Relaxed structures from a DFT study of Mo(CH2CCH2)Cp(CO)2 adsorbed on Mo(111)

They can include metastable forms and reference structures, such as a clean host or a free molecule. Learned potentials proposed many of the starting structures, and made any amorphous part.

A slab (C10H9Mo109O2), relaxed in rev-vdW-DF2 with the first 54 atoms held:
130
Lattice="13.3588 0 0 -6.6794 11.5691 0 0 0 27.5" pbc="T T F"
Mo 0 2.571 6
Mo 4.453 2.571 6
Mo 8.906 2.571 6
Mo -2.226 6.427 6
Mo 2.227 6.427 6
Mo 6.679 6.427 6
Mo -4.453 10.284 6
Mo 0 10.284 6
Mo 4.453 10.284 6
Mo 2.227 1.286 6.909
Mo 6.679 1.286 6.909
Mo 11.132 1.286 6.909
Mo 0 5.142 6.909
Mo 4.453 5.142 6.909
Mo 8.906 5.142 6.909
Mo -2.226 8.998 6.909
Mo 2.226 8.998 6.909
Mo 6.679 8.998 6.909
Mo 0 0 7.818
Mo 4.453 0 7.818
Mo 8.906 0 7.818
Mo -2.227 3.856 7.818
Mo 2.226 3.856 7.818
Mo 6.679 3.856 7.818
Mo -4.453 7.713 7.818
Mo 0 7.713 7.818
Mo 4.453 7.713 7.818
Mo 0 2.571 8.727
Mo 4.453 2.571 8.727
Mo 8.906 2.571 8.727
Mo -2.226 6.427 8.727
Mo 2.227 6.427 8.727
Mo 6.679 6.427 8.727
Mo -4.453 10.284 8.727
Mo 0 10.284 8.727
Mo 4.453 10.284 8.727
Mo 2.227 1.286 9.636
Mo 6.679 1.286 9.636
Mo 11.132 1.286 9.636
Mo 0 5.142 9.636
Mo 4.453 5.142 9.636
Mo 8.906 5.142 9.636
Mo -2.226 8.998 9.636
Mo 2.226 8.998 9.636
Mo 6.679 8.998 9.636
Mo 0 0 10.545
Mo 4.453 0 10.545
Mo 8.906 0 10.545
Mo -2.227 3.856 10.545
Mo 2.226 3.856 10.545
Mo 6.679 3.856 10.545
Mo -4.453 7.713 10.545
Mo 0 7.713 10.545
Mo 4.453 7.713 10.545
Mo 0.005 2.566 11.453
Mo 4.456 2.575 11.465
Mo 8.902 2.565 11.463
Mo -2.229 6.43 11.457
Mo 2.229 6.433 11.463
Mo 6.681 6.437 11.471
Mo -4.455 10.281 11.463
Mo 0.003 10.28 11.461
Mo 4.447 10.282 11.487
Mo 11.134 1.274 12.336
Mo 2.233 1.281 12.383
Mo 6.678 1.288 12.396
Mo -0.004 5.143 12.373
Mo 8.915 5.139 12.398
Mo 4.466 5.151 12.396
Mo -2.228 8.996 12.39
Mo 2.22 9.01 12.38
Mo 6.68 9.014 12.374
Mo 11.132 3.837 13.249
Mo 2.238 3.864 13.291
Mo 6.69 3.868 13.306
Mo -0.015 7.707 13.293
Mo 4.46 7.746 13.318
Mo 8.89 7.721 13.309
Mo -2.221 11.562 13.295
Mo 2.226 11.558 13.293
Mo 6.673 11.565 13.29
Mo 0.024 2.57 14.176
Mo 8.922 2.568 14.247
Mo 2.251 6.414 14.216
Mo 6.691 6.423 14.242
Mo -4.453 10.302 14.246
Mo 4.451 2.574 14.261
Mo -2.243 6.395 14.253
Mo 0.012 10.298 14.271
Mo 4.467 10.285 14.376
Mo 2.256 1.3 15.017
Mo 6.654 1.312 15.027
Mo 11.121 1.325 15.005
Mo -0.011 5.125 14.99
Mo 8.958 5.123 15.038
Mo 4.467 5.179 15.036
Mo -2.238 8.987 15.014
Mo 2.116 8.936 15.056
Mo 6.724 9.008 15.099
Mo 2.228 3.875 15.734
Mo 6.698 3.869 15.745
Mo -2.208 11.542 15.748
Mo 8.885 0.052 15.82
Mo -4.421 7.684 15.774
Mo -0.087 7.657 15.758
Mo 4.501 7.723 15.814
Mo 0.071 0.147 15.9
Mo -2.109 3.837 15.873
C 3.54 9.926 16.416
C 11.798 1.692 16.985
O 3.046 8.761 16.994
C 6.328 8.729 17.305
O -1.427 2.853 17.562
C 6.315 10.195 17.556
Mo 4.505 11.406 17.581
H 5.421 8.204 17.715
H 7.176 8.205 17.803
H -4.885 10.283 17.938
C -5.827 10.846 17.875
H 0.843 0.217 18.439
H 1.571 11.411 18.63
H 9.693 2.123 18.905
C 2.603 11.486 18.974
C 10.024 1.119 19.159
H 3.151 9.346 19.389
C 3.423 10.397 19.42
C 11.292 0.775 19.723
H 12.089 1.479 19.949
C 4.653 10.934 19.888
H 5.488 10.361 20.281

A slab (C10H9Mo109O2), relaxed in rev-vdW-DF2 with the first 54 atoms held:
130
Lattice="13.3588 0 0 -6.6794 11.5691 0 0 0 27.5" pbc="T T F"
Mo 0 2.571 6
Mo 4.453 2.571 6
Mo 8.906 2.571 6
Mo -2.226 6.427 6
Mo 2.227 6.427 6
Mo 6.679 6.427 6
Mo -4.453 10.284 6
Mo 0 10.284 6
Mo 4.453 10.284 6
Mo 2.227 1.286 6.909
Mo 6.679 1.286 6.909
Mo 11.132 1.286 6.909
Mo 0 5.142 6.909
Mo 4.453 5.142 6.909
Mo 8.906 5.142 6.909
Mo -2.226 8.998 6.909
Mo 2.226 8.998 6.909
Mo 6.679 8.998 6.909
Mo 0 0 7.818
Mo 4.453 0 7.818
Mo 8.906 0 7.818
Mo -2.227 3.856 7.818
Mo 2.226 3.856 7.818
Mo 6.679 3.856 7.818
Mo -4.453 7.713 7.818
Mo 0 7.713 7.818
Mo 4.453 7.713 7.818
Mo 0 2.571 8.727
Mo 4.453 2.571 8.727
Mo 8.906 2.571 8.727
Mo -2.226 6.427 8.727
Mo 2.227 6.427 8.727
Mo 6.679 6.427 8.727
Mo -4.453 10.284 8.727
Mo 0 10.284 8.727
Mo 4.453 10.284 8.727
Mo 2.227 1.286 9.636
Mo 6.679 1.286 9.636
Mo 11.132 1.286 9.636
Mo 0 5.142 9.636
Mo 4.453 5.142 9.636
Mo 8.906 5.142 9.636
Mo -2.226 8.998 9.636
Mo 2.226 8.998 9.636
Mo 6.679 8.998 9.636
Mo 0 0 10.545
Mo 4.453 0 10.545
Mo 8.906 0 10.545
Mo -2.227 3.856 10.545
Mo 2.226 3.856 10.545
Mo 6.679 3.856 10.545
Mo -4.453 7.713 10.545
Mo 0 7.713 10.545
Mo 4.453 7.713 10.545
Mo 4.454 10.276 11.448
Mo 0 2.571 11.464
Mo 4.446 2.565 11.468
Mo 8.908 2.574 11.453
Mo -2.226 6.43 11.469
Mo 2.229 6.425 11.471
Mo 6.678 6.423 11.463
Mo -4.447 10.289 11.464
Mo -0.011 10.284 11.463
Mo 6.671 1.289 12.34
Mo 2.229 1.29 12.39
Mo 11.136 1.281 12.377
Mo 4.454 5.127 12.387
Mo 8.91 5.143 12.396
Mo 0 5.151 12.403
Mo -2.219 9.007 12.411
Mo 2.227 8.997 12.403
Mo 6.681 8.991 12.377
Mo 8.894 0.001 13.243
Mo 4.457 0.029 13.305
Mo 6.674 3.825 13.254
Mo -2.226 3.862 13.299
Mo 2.234 3.853 13.281
Mo -4.443 7.703 13.3
Mo 0.01 7.719 13.31
Mo 4.442 7.694 13.296
Mo 6.659 11.554 13.273
Mo 8.915 2.577 14.171
Mo 6.699 6.412 14.217
Mo 0.015 10.303 14.247
Mo 4.424 10.276 14.237
Mo 0.016 2.616 14.262
Mo -2.24 6.429 14.277
Mo 2.221 6.395 14.31
Mo -4.431 10.247 14.253
Mo 4.435 2.6 14.383
Mo 2.094 1.191 15.02
Mo 6.742 1.261 15.043
Mo 11.127 1.272 14.988
Mo -0.014 5.158 15.038
Mo -2.21 9.012 15.041
Mo 2.243 9.037 15.039
Mo 6.679 8.982 14.991
Mo 8.903 5.134 15.06
Mo 4.506 5.173 15.086
Mo -2.203 3.832 15.745
Mo 0.016 7.726 15.748
Mo 6.628 11.515 15.742
Mo 4.407 0.114 15.833
Mo 2.224 3.865 15.813
Mo -4.456 7.739 15.75
Mo 4.467 7.762 15.752
Mo 9.001 0.033 15.859
Mo 6.694 3.87 15.879
C 3.557 2.098 16.372
C 7.442 1.369 17.1
O 3.086 2.89 17.376
C 5.288 5.021 17.419
O 8.528 0.941 17.646
Mo 5.609 1.873 17.644
H 4.232 4.81 17.636
H 5.586 6.059 17.67
C 6.207 3.992 17.912
C 7.565 4.386 18.072
H -2.654 10.784 18.248
H 7.796 5.438 18.282
H 8.321 3.667 18.395
H 0.03 10.829 18.612
C 4.602 0.028 18.708
C 6.011 0.021 18.952
H 3.02 1.489 19.338
C 4.059 1.178 19.368
C 6.333 1.182 19.724
H 7.33 1.465 20.05
C 5.12 1.889 19.977
H 5.029 2.822 20.525

A slab (C10H9Mo109O2), relaxed in rev-vdW-DF2 with the first 54 atoms held:
130
Lattice="13.3588 0 0 -6.6794 11.5691 0 0 0 27.5" pbc="T T F"
Mo 0 2.571 6
Mo 4.453 2.571 6
Mo 8.906 2.571 6
Mo -2.226 6.427 6
Mo 2.227 6.427 6
Mo 6.679 6.427 6
Mo -4.453 10.284 6
Mo 0 10.284 6
Mo 4.453 10.284 6
Mo 2.227 1.286 6.909
Mo 6.679 1.286 6.909
Mo 11.132 1.286 6.909
Mo 0 5.142 6.909
Mo 4.453 5.142 6.909
Mo 8.906 5.142 6.909
Mo -2.226 8.998 6.909
Mo 2.226 8.998 6.909
Mo 6.679 8.998 6.909
Mo 0 0 7.818
Mo 4.453 0 7.818
Mo 8.906 0 7.818
Mo -2.227 3.856 7.818
Mo 2.226 3.856 7.818
Mo 6.679 3.856 7.818
Mo -4.453 7.713 7.818
Mo 0 7.713 7.818
Mo 4.453 7.713 7.818
Mo 0 2.571 8.727
Mo 4.453 2.571 8.727
Mo 8.906 2.571 8.727
Mo -2.226 6.427 8.727
Mo 2.227 6.427 8.727
Mo 6.679 6.427 8.727
Mo -4.453 10.284 8.727
Mo 0 10.284 8.727
Mo 4.453 10.284 8.727
Mo 2.227 1.286 9.636
Mo 6.679 1.286 9.636
Mo 11.132 1.286 9.636
Mo 0 5.142 9.636
Mo 4.453 5.142 9.636
Mo 8.906 5.142 9.636
Mo -2.226 8.998 9.636
Mo 2.226 8.998 9.636
Mo 6.679 8.998 9.636
Mo 0 0 10.545
Mo 4.453 0 10.545
Mo 8.906 0 10.545
Mo -2.227 3.856 10.545
Mo 2.226 3.856 10.545
Mo 6.679 3.856 10.545
Mo -4.453 7.713 10.545
Mo 0 7.713 10.545
Mo 4.453 7.713 10.545
Mo 0.006 2.575 11.45
Mo 4.451 2.571 11.465
Mo 8.901 2.564 11.464
Mo -2.223 6.434 11.452
Mo 2.226 6.431 11.469
Mo 6.68 6.431 11.468
Mo -4.452 10.28 11.458
Mo 0.005 10.285 11.467
Mo 4.44 10.277 11.486
Mo 11.136 1.272 12.348
Mo 2.223 1.282 12.397
Mo 6.68 1.287 12.396
Mo -0.002 5.144 12.38
Mo 4.46 5.142 12.398
Mo 8.915 5.141 12.389
Mo -2.22 9 12.382
Mo 2.214 9.013 12.394
Mo 6.668 8.998 12.387
Mo 13.338 0.003 13.233
Mo 11.138 3.843 13.237
Mo 4.447 0.007 13.3
Mo 8.92 0.003 13.3
Mo 2.229 3.855 13.303
Mo 6.687 3.865 13.3
Mo 0.002 7.716 13.301
Mo 4.445 7.728 13.308
Mo 8.899 7.709 13.291
Mo 0.006 2.579 14.197
Mo 8.928 2.567 14.23
Mo -2.222 6.406 14.243
Mo 2.254 6.419 14.237
Mo -4.448 10.294 14.217
Mo 4.439 2.56 14.265
Mo 6.684 6.42 14.272
Mo 0.015 10.312 14.284
Mo 4.461 10.26 14.381
Mo 6.663 1.321 15.025
Mo -0.024 5.131 15.014
Mo 4.463 5.143 15.031
Mo 8.959 5.13 15.02
Mo -2.228 9.002 15.002
Mo 2.211 1.272 15.058
Mo 11.181 1.346 15.063
Mo 2.129 8.991 15.082
Mo 6.737 8.993 15.068
Mo 2.215 3.879 15.742
Mo 6.695 3.866 15.742
Mo -4.394 7.686 15.749
Mo -2.213 11.544 15.749
Mo 8.914 0.127 15.816
Mo -0.075 7.672 15.759
Mo 4.447 7.672 15.772
Mo 6.699 11.525 15.823
Mo -2.216 3.918 15.879
C 3.585 10.018 16.462
O 3.151 8.813 17.005
C 11.132 1.916 17.164
C 6.846 9.748 17.43
H 6.067 9.004 17.664
Mo 4.347 11.561 17.721
O 11.122 3.06 17.75
H 7.848 9.398 17.753
C 6.502 11.114 17.853
C 0.865 0.493 18.02
H 1.879 0.15 18.262
H 0.631 1.519 18.311
H 1.592 10.634 18.692
H 8.904 1.684 19.054
C 2.527 11.025 19.091
C 9.534 0.83 19.292
H 3.694 9.153 19.514
C 3.633 10.237 19.549
C 10.84 0.889 19.872
C 4.63 11.125 20.031
H 11.382 1.8 20.114
H 5.597 10.837 20.434
